Relaxed structures: amorphous As40Ga10S50

A learned potential made each cell by melting and quenching, and set its density. DFT then relaxed only the atoms.

A cell of the glass (32 As, 8 Ga and 40 S atoms), relaxed in r2SCAN-D3:
80
Lattice="12.7521 0 0 0 12.7521 0 0 0 12.7521" pbc="T T T"
S 10.806 12.75 0.328
S 10.72 7.278 0.462
As 12.215 5.694 0.834
S 5.898 8.276 1.036
As 1.124 1.724 1.135
As 6.877 11.548 1.09
As 10.359 3.995 1.24
S 1.866 3.672 1.793
As 2.897 9.665 2.026
As 6.925 4.649 2.129
As 0.801 10.965 2.062
S 2.204 7.55 2.327
As 7.359 9.429 2.337
S 9.083 5.25 2.626
S 6.699 2.429 2.717
S 3.478 12.741 2.739
S 11.469 2.795 2.9
As 12.187 9.041 2.953
As 5.672 12.256 3.177
S 10.35 10.286 3.424
S 9.117 0.502 3.623
As 11.196 12.332 3.691
Ga 0.766 3.748 3.807
As 2.365 11.172 3.951
As 5.606 9.949 4.134
S 6.067 5.223 4.159
As 9.688 2.539 4.411
Ga 1.804 7.238 4.532
As 5.651 3.038 4.628
S 0.159 5.698 4.607
S 0.356 9.054 5.095
S 9.794 7.456 5.243
S 1.576 2.287 5.342
S 3.667 7.361 5.768
S 7.011 10.481 5.844
S 11.049 2.096 6.119
As 10.87 12.579 6.182
As 3.009 3.638 6.338
As 9.088 5.458 6.318
As 11.469 7.989 6.589
As 7.279 2.798 6.672
S 4.157 0.235 6.798
S 7.549 0.638 7.146
S 10.462 9.93 7.099
S 0.144 12.203 7.113
As 5.967 9.571 7.602
S 10.738 4.916 7.731
Ga 2.945 7.026 7.836
S 1.773 5.024 7.889
S 7.661 6.224 7.869
As 3.715 2.044 8.097
As 4.109 11.4 8.389
As 5.791 3.328 8.564
S 1.246 8.35 8.571
As 11.908 10.837 8.644
S 7.565 10.283 8.999
S 0.364 2.369 9.087
Ga 6.671 1.108 9.231
Ga 9.428 5.894 9.316
S 10.423 12.426 9.27
S 4.572 7.152 9.459
S 10.26 7.938 9.656
Ga 1.391 4.15 10.028
S 5.059 12.435 10.094
As 9.79 2.625 10.256
As 2.228 9.201 10.406
As 0.555 0.757 10.566
As 7.266 9.097 10.911
S 8.123 1.217 11.102
S 8.911 4.484 11.082
S 3.32 7.294 11.086
S 12.48 5.354 11.23
Ga 11.779 7.62 11.2
S 3.137 3.539 11.289
Ga 9.552 12.058 11.311
S 0.505 9.211 11.808
As 2.6 1.472 11.911
S 8.982 10.022 12.036
As 11.689 1.792 12.144
As 5.402 10.058 12.435

A cell of the glass (32 As, 8 Ga and 40 S atoms), relaxed in r2SCAN-D3:
80
Lattice="12.7521 0 0 0 12.7521 0 0 0 12.7521" pbc="T T T"
S 3.125 5.647 0.024
As 4.706 11.102 0.127
As 9.836 4.783 0.201
As 7.745 1.895 0.347
As 3.603 7.762 0.57
Ga 10.804 10.828 0.582
As 9.071 7.178 0.995
S 1.55 2.879 1.138
S 6.85 6.799 1.122
S 0.134 11.423 1.192
S 12.6 6.474 1.629
Ga 1.657 5.077 1.771
As 12.328 2.422 1.992
S 9.097 10.335 1.979
S 9.274 4.056 2.283
S 4.716 11.472 2.411
As 12.396 0.043 2.904
As 6.053 9.748 2.904
As 9.369 6.102 3.266
S 5.614 4.13 3.428
S 7.189 0.967 3.586
As 3.547 3.3 3.728
As 11.866 6.09 3.727
S 1.629 0.457 3.843
S 2.39 5.205 3.899
S 4.668 8.277 3.948
As 9.308 0.631 4.137
As 9.476 10.849 4.149
As 6.405 6.902 4.396
S 11.565 8.109 4.787
Ga 6.707 2.765 4.864
As 7.116 10.678 4.978
As 0.8 9.224 5.109
S 8.475 4.015 5.824
As 7.651 8.484 5.947
Ga 1.38 12.464 5.976
S 12.448 10.919 6.093
As 3.408 2.482 6.168
S 9.089 0.502 6.394
As 5.449 6.13 6.561
S 3.401 11.692 6.6
S 5.539 2.368 6.759
As 10.181 2.411 6.779
S 1.798 8.377 7.031
S 2.668 4.302 7.298
S 5.854 8.184 7.325
S 12.107 4.89 7.423
S 0.385 1.41 7.482
As 7.364 4.827 7.688
S 8.878 6.505 7.968
As 0.911 3.539 8.464
As 0.604 9.18 8.724
As 3.534 12.125 8.822
S 9.788 2.677 8.949
As 11.925 6.617 8.903
S 10.717 11.801 9.042
S 8.312 9.617 9.248
Ga 12.563 0.177 9.396
S 7.005 0.342 9.426
S 4.633 10.282 9.474
S 1.51 11.294 9.642
Ga 9.289 0.59 9.786
As 9.725 6.258 10.021
As 2.194 7.681 10.067
Ga 6.709 10.931 10.162
S 5.005 3.113 10.387
S 0.571 6.073 10.547
S 5.76 6.217 10.625
As 9.049 8.54 11.048
S 0.328 1.396 11.273
Ga 6.024 1.272 11.365
S 11.097 9.356 11.635
S 8.171 3.729 11.794
As 5.499 4.487 12.018
S 2.142 8.84 11.983
As 5.91 7.912 12.096
S 4.101 0.381 12.19
As 9.602 0.449 12.259
As 11.346 2.136 12.436
S 6.939 11.136 12.423

A cell of the glass (32 As, 8 Ga and 40 S atoms), relaxed in r2SCAN-D3:
80
Lattice="12.7521 0 0 0 12.7521 0 0 0 12.7521" pbc="T T T"
S 0.285 2.103 0.149
S 3.017 4.702 0.219
As 1.519 8.187 0.178
Ga 1.693 0.242 0.269
Ga 7.881 3.41 0.428
S 10.183 3.666 0.413
S 6.921 5.481 0.365
As 3.964 8.285 0.642
As 10.904 1.663 1.072
As 10.473 9.107 1.052
S 0.556 11.2 1.117
As 5.005 12.257 1.11
S 10.028 6.947 1.425
As 6.909 8.833 1.354
S 3.38 0.959 1.612
S 8.696 10.128 1.913
S 0.852 7.193 2.025
S 7.334 2.009 2.128
As 7.849 6.597 2.063
As 3.866 10.267 2.158
Ga 2.046 5.254 2.252
As 11.873 11.731 2.721
S 0.448 3.865 3.166
S 5.706 9.398 3.189
S 9.724 4.369 3.767
S 3.7 5.349 3.86
As 4.864 2.371 4.033
Ga 8.24 2.684 4.029
S 0.328 0.386 4.133
S 12.247 10.024 4.26
S 5.624 0.096 4.485
S 9.17 0.801 4.954
S 8.768 7.354 5.247
S 3.034 2.011 5.3
As 0.674 3.83 5.349
As 1.211 7.472 5.368
S 6.433 3.3 5.546
As 0.292 11.541 5.649
As 9.563 5.346 5.735
As 2.613 5.38 5.813
S 2.909 10.927 5.947
As 7.434 12.629 5.939
As 12.068 5.876 5.987
Ga 4.03 0.196 6.218
S 5.201 7.549 6.378
Ga 7.373 7.621 6.993
As 6.872 1.816 7.378
S 0.949 8.554 7.411
As 11.169 2.089 7.668
S 7.903 9.528 8.044
As 2.568 9.941 7.988
As 10.599 12.428 8.027
S 4.948 0.976 8.129
As 0.658 1.068 8.19
S 12.035 5.804 8.221
As 4.517 8.127 8.401
S 7.601 5.789 8.596
As 5.844 10.255 8.566
As 10.645 7.606 8.662
S 4.491 4.798 9.134
As 2.581 5.904 9.113
S 8.691 12.602 9.176
S 1.593 2.64 9.441
S 12.327 12.316 9.54
S 10.67 2.862 9.755
As 5.792 6.431 9.928
As 9.271 6.199 10.219
S 11.695 8.587 10.418
Ga 9.095 1.403 10.806
Ga 12.7 3.17 10.876
As 5.9 10.393 11.063
S 2.503 12.046 11.131
S 7.23 2.514 11.214
S 8.303 7.938 11.23
S 4.146 8.987 11.249
As 9.877 9.587 11.348
As 4.669 12.566 11.416
S 12.557 5.351 11.52
As 1.904 6.043 11.617
S 10.001 0.175 12.466

A cell of the glass (32 As, 8 Ga and 40 S atoms), relaxed in r2SCAN-D3:
80
Lattice="12.7521 0 0 0 12.7521 0 0 0 12.7521" pbc="T T T"
As 7.14 0.742 0.08
As 9.096 8.051 0.194
As 3.395 11.853 0.326
As 2.902 3.484 0.442
As 7.289 4.838 0.457
As 1.044 5.069 0.84
S 10.508 6.582 1.185
S 10.857 11.289 1.171
S 5.865 2.143 1.339
As 1.226 12.472 1.344
S 5.782 6.319 1.515
As 0.108 10.328 1.541
As 6.362 10.26 1.719
As 9.048 5.285 2.256
S 4.506 9.186 2.374
As 3.443 4.018 2.834
As 5.306 0.682 3.029
S 1.177 4.159 2.965
As 8.145 9.035 2.985
As 7.253 6.752 3.255
S 10.1 1.653 3.488
S 3.479 1.857 3.653
As 8.513 12.739 3.694
As 11.606 0.228 4.398
Ga 4.921 9.779 4.505
S 6.873 1.217 4.621
S 7.166 9.854 4.884
S 3.849 11.679 4.92
S 0.771 10.314 5.59
S 5.542 4.242 5.691
As 1.585 8.244 5.699
As 12.548 2.072 5.818
As 8.788 6.782 5.803
As 11.347 7.304 5.934
S 4.148 8.073 5.858
As 9.688 12.445 5.878
S 12.193 5.271 6.07
S 8.876 4.558 6.184
S 10.065 10.225 6.34
As 3.481 4.664 6.353
S 1.48 0.777 6.6
Ga 4.237 11.909 7.082
As 12.05 10.561 7.351
As 2.796 2.344 7.454
Ga 6.842 4.772 7.473
S 11.206 2.061 7.61
Ga 10.828 4.274 7.569
Ga 5.583 8.552 7.592
S 7.46 7.112 7.696
S 4.694 1.313 7.758
S 1.372 7.742 7.866
S 6.127 10.775 7.983
As 11.967 8.198 8.2
S 4.096 5.481 8.312
S 2.783 10.934 8.511
As 7.514 1.723 9.25
S 1.73 2.834 9.35
S 7.114 3.918 9.505
S 10.437 5.141 9.585
S 4.639 8.252 9.649
As 4.544 10.549 9.831
Ga 2.837 4.698 10.065
S 9.128 12.032 10.52
As 9.656 1.478 10.593
Ga 12.28 4.863 10.733
S 1.271 6.214 10.676
S 6.083 0.993 10.819
S 0.025 11.159 10.784
S 10.361 8.713 11.222
S 2.834 0.489 11.382
As 7.858 6.492 11.471
S 4.339 4.412 11.74
Ga 10.616 10.908 11.714
As 0.606 0.445 11.788
As 0.723 9.369 12.035
As 5.647 7.511 12.087
S 2.904 9.784 12.187
S 6.493 9.653 12.319
S 8.922 2.123 12.611
S 12.277 3.641 12.579

A cell of the glass (32 As, 8 Ga and 40 S atoms), relaxed in r2SCAN-D3:
80
Lattice="12.7521 0 0 0 12.7521 0 0 0 12.7521" pbc="T T T"
S 9.753 10.897 0.215
As 4.235 5.83 0.574
As 0.733 3.831 0.838
As 9.751 3.898 0.875
As 5.993 11.166 0.873
S 1.988 9.337 1.354
As 12.262 0.408 1.453
S 8.801 1.991 1.627
As 2.179 11.612 1.624
S 5.052 7.603 1.706
S 12.586 5.591 1.881
S 4.223 1.659 2.138
S 3.189 5.055 2.434
Ga 9.572 10.323 2.419
As 0.856 2.168 2.64
As 4.96 3.658 2.84
As 8.914 7.353 2.799
As 11.149 8.498 2.859
S 7.596 9.306 2.87
S 0.302 11.591 2.914
As 10.829 4.762 2.964
S 10.074 12.066 3.829
As 11.561 2.582 3.892
S 6.62 0.364 4.092
As 4.822 11.583 4.157
S 6.578 6.096 4.667
S 4.438 3.57 5.039
As 7.588 4.102 5.073
S 4.408 8.586 5.133
S 11.415 8.693 5.109
As 8.496 7.282 5.242
S 3.421 0.115 5.309
Ga 8.402 12.459 5.394
Ga 5.172 1.529 5.612
Ga 10.755 10.762 5.646
S 12.607 3.074 5.832
As 5.696 10.122 5.992
S 9.38 1.703 6.131
As 9.551 5.156 6.139
S 12.539 12.119 6.333
As 4.51 7.045 6.829
S 8.868 10.92 6.907
Ga 11.599 1.396 6.962
S 1.474 8.938 6.981
As 7.546 4.454 7.481
S 6.19 1.086 7.583
S 6.526 7.512 7.698
As 1.886 4.643 7.95
Ga 0.791 10.862 8.009
As 8.149 2.096 8.059
As 4.195 10.497 8.134
S 1.997 2.338 8.266
As 3.038 8.344 8.477
As 10.073 7.603 8.649
S 2.662 11.923 8.858
S 3.86 4.861 9.068
S 11.353 1.514 9.21
S 0.183 4.837 9.453
Ga 6.718 8.75 9.549
As 3.985 2.628 9.6
S 12.048 10.431 9.629
S 5.8 10.782 9.631
As 12.33 8.213 9.714
S 9.023 9.209 9.958
As 0.289 2.639 10.109
S 9.389 6.059 10.129
S 6.247 7.481 11.375
S 3.109 2.764 11.618
S 6.552 2.528 11.72
As 9.443 7.709 11.756
S 11.658 7.945 11.864
S 2.499 6.758 12.098
As 2.71 8.972 12.054
As 7.868 11.658 12.069
As 8.402 1.374 12.209
S 4.477 12.13 12.265
S 11.61 3.077 12.473
S 1.033 12.499 12.63
Ga 4.749 1.598 12.713
As 5.205 8.907 12.697

A cell of the glass (32 As, 8 Ga and 40 S atoms), relaxed in r2SCAN-D3:
80
Lattice="12.7521 0 0 0 12.7521 0 0 0 12.7521" pbc="T T T"
S 6.77 12.59 0.003
As 1.001 8.895 0.092
As 9.028 12.688 0.226
S 5.755 5.78 0.268
Ga 6.205 10.456 0.432
As 3.885 4.676 0.5
S 11.277 2.273 0.721
As 8.724 7.779 0.685
As 3.297 8.703 0.966
As 10.454 9.59 1.012
Ga 11.82 4.46 1.113
S 2.439 0.732 1.474
S 7.826 2.709 1.755
As 12.299 8.233 1.956
S 0.993 4.738 2.223
As 4.124 1.993 2.291
S 12.567 11.769 2.364
As 8.344 0.511 2.609
S 6.033 9.823 2.697
As 7.911 8.697 2.86
S 10.454 5.118 3.002
As 0.969 0.869 3.212
As 9.551 10.534 3.155
As 2.949 9.534 3.381
Ga 9.211 3.296 3.542
S 5.12 0.415 3.596
As 0.265 9.957 3.591
S 3.059 7.349 3.796
S 10.043 1.258 3.924
Ga 12.56 4.968 4.118
S 3.141 2.873 4.161
As 6.349 5.278 4.234
As 8.279 6.95 4.555
S 1.91 12.484 4.949
S 7.605 3.655 5.134
As 10.791 9.502 5.083
As 3.775 1.01 5.326
S 12.531 3.133 5.433
S 0.038 6.933 5.37
As 2.221 6.971 5.92
S 6.224 11.254 5.91
S 5.259 5.837 6.102
As 5.716 9.069 6.138
S 7.83 8.137 6.353
S 10.596 11.144 6.584
S 2.405 9.167 6.669
As 0.676 3.95 7.333
As 5.835 4.365 7.794
As 10.603 2.165 8.037
S 1.585 1.969 8.054
As 8.334 4.929 8.133
As 9.122 10.205 8.207
Ga 6.151 11.514 8.158
S 5.536 9.206 8.457
S 11.593 4.127 8.637
As 2.663 11.647 8.631
S 8.52 2.72 8.718
As 3.208 9.075 8.797
S 8.151 11.993 9.083
S 4.867 5.773 9.228
S 4.55 12.683 9.183
As 12.454 9.718 9.349
S 0.346 7.577 9.412
S 11.115 0.832 9.855
Ga 0.47 1.552 10.007
As 2.558 4.117 10.142
S 8.332 5.989 10.092
S 10.339 9.768 10.091
S 1.791 12.241 10.742
S 6.216 2.944 10.885
Ga 6.381 5.213 10.887
S 1 3.113 11.503
As 0.082 10.899 11.528
As 4.127 2.741 11.566
S 2.672 5.964 11.584
Ga 0.484 6.802 11.566
S 7.38 8.871 12.068
S 11.318 5.95 12.245
S 4.02 10.425 12.529
As 9.247 2.397 12.58
